Relaxed point defects in Ba2Ru7O18 (P-1)

Each is one defect in a periodic cell, named by the atoms that it adds and removes. Nearby atoms may have rearranged, and its site needn't be the most stable one. Unless it was free, the lattice is the bulk crystal's, which may come from another functional.

One interstitial Na atom (Ba8NaO72Ru28, net moment 0.3 μB), relaxed in r2SCAN with the lattice free:
109
Lattice="-3.1497 -5.7251 -7.464 -10.5407 -18.7128 -7.3737 -13.5809 -0.0703 0.0672" pbc="T T T"
Na -24.31 -23.379 -14.15
O -18.426 -21.758 -13.381
O -25.325 -21.753 -13.263
O -22.623 -22.134 -13.082
O -15.739 -22.037 -13.1
Ru -16.967 -20.687 -12.574
Ru -23.791 -20.736 -12.541
O -18.44 -19.405 -11.92
O -11.648 -19.372 -11.926
O -22.52 -19.871 -11.5
O -15.743 -19.82 -11.477
O -20.184 -21.538 -11.168
O -13.428 -21.496 -11.159
O -20.75 -15.213 -11.035
O -13.922 -15.207 -11.022
O -18.328 -16.919 -10.71
O -11.596 -16.883 -10.737
O -22.475 -17.36 -10.275
O -15.635 -17.333 -10.263
Ru -8.461 -13.721 -10.297
Ru -18.931 -20.262 -10.2
Ru -12.162 -20.225 -10.206
Ru -15.209 -13.774 -10.227
O -9.846 -12.533 -9.898
O -20.343 -19.072 -9.841
O -13.561 -19.045 -9.831
Ru -11.745 -12.799 -9.776
O -16.62 -12.587 -9.847
Ru -22.249 -19.351 -9.744
Ru -15.461 -19.303 -9.714
Ru -10.363 -16.007 -9.661
Ru -18.52 -12.848 -9.746
Ru -17.059 -16.061 -9.613
O -13.767 -12.906 -9.27
O -24.288 -19.439 -9.2
O -17.491 -19.402 -9.221
O -20.567 -12.979 -9.249
O -18.303 -14.684 -9.11
O -11.581 -14.653 -9.12
Ba -20.172 -16.451 -8.88
O -8.89 -14.949 -8.864
O -15.647 -14.983 -8.782
Ba -13.577 -16.641 -8.293
Ba -16.706 -10.177 -8.312
Ba -9.912 -10.143 -8.332
O -7.073 -10.454 -8.064
O -17.539 -16.954 -8.002
O -10.742 -16.918 -8.041
O -13.843 -10.448 -8.019
O -22.271 -18.833 -7.923
O -15.454 -18.717 -7.891
O -18.529 -12.294 -7.911
O -11.734 -12.225 -7.948
Ru -10.575 -18.718 -7.388
Ru -20.435 -12.328 -7.358
Ru -13.632 -12.259 -7.386
Ru -9.963 -5.763 -7.42
O -8.755 -12.271 -6.856
O -5.071 -5.749 -6.899
O -15.541 -12.288 -6.832
O -16.53 -7.594 -6.766
O -9.738 -7.556 -6.765
O -11.869 -5.81 -6.833
O -20.243 -14.126 -6.709
O -13.428 -14.05 -6.722
Ba -10.608 -14.325 -6.469
Ba -6.9 -7.826 -6.497
Ba -17.391 -14.393 -6.412
Ba -13.669 -8.008 -6.431
O -18.368 -9.563 -5.967
O -11.546 -9.562 -5.979
O -15.682 -9.848 -5.666
O -8.875 -9.831 -5.692
O -6.708 -11.588 -5.551
O -3.025 -5.072 -5.561
O -13.484 -11.599 -5.501
O -9.81 -5.115 -5.531
Ru -16.913 -8.481 -5.154
Ru -10.097 -8.484 -5.156
Ru -5.042 -5.173 -5.068
Ru -15.518 -11.699 -5.019
Ru -8.733 -11.688 -5.031
Ru -11.811 -5.254 -4.978
O -10.629 -11.956 -4.911
O -17.424 -11.947 -4.887
O -6.947 -5.425 -4.949
O -13.759 -5.502 -4.811
Ru -8.352 -4.246 -4.571
Ru -18.853 -10.772 -4.549
Ru -12.016 -10.755 -4.539
O -11.58 -7.213 -4.494
O -4.806 -7.144 -4.548
Ru -15.19 -4.277 -4.442
O -15.677 -7.625 -4.052
O -8.877 -7.595 -4.073
O -13.285 -9.321 -3.756
O -6.551 -9.279 -3.81
O -7.104 -2.975 -3.599
O -13.914 -3.005 -3.524
O -4.768 -4.665 -3.299
O -11.528 -4.715 -3.244
O -15.658 -5.15 -2.757
O -8.838 -5.098 -2.848
Ru -10.307 -3.817 -2.175
Ru -3.558 -3.788 -2.189
O -11.547 -2.483 -1.682
O -4.784 -2.445 -1.667
O -8.858 -2.743 -1.38
O -2.099 -2.713 -1.392
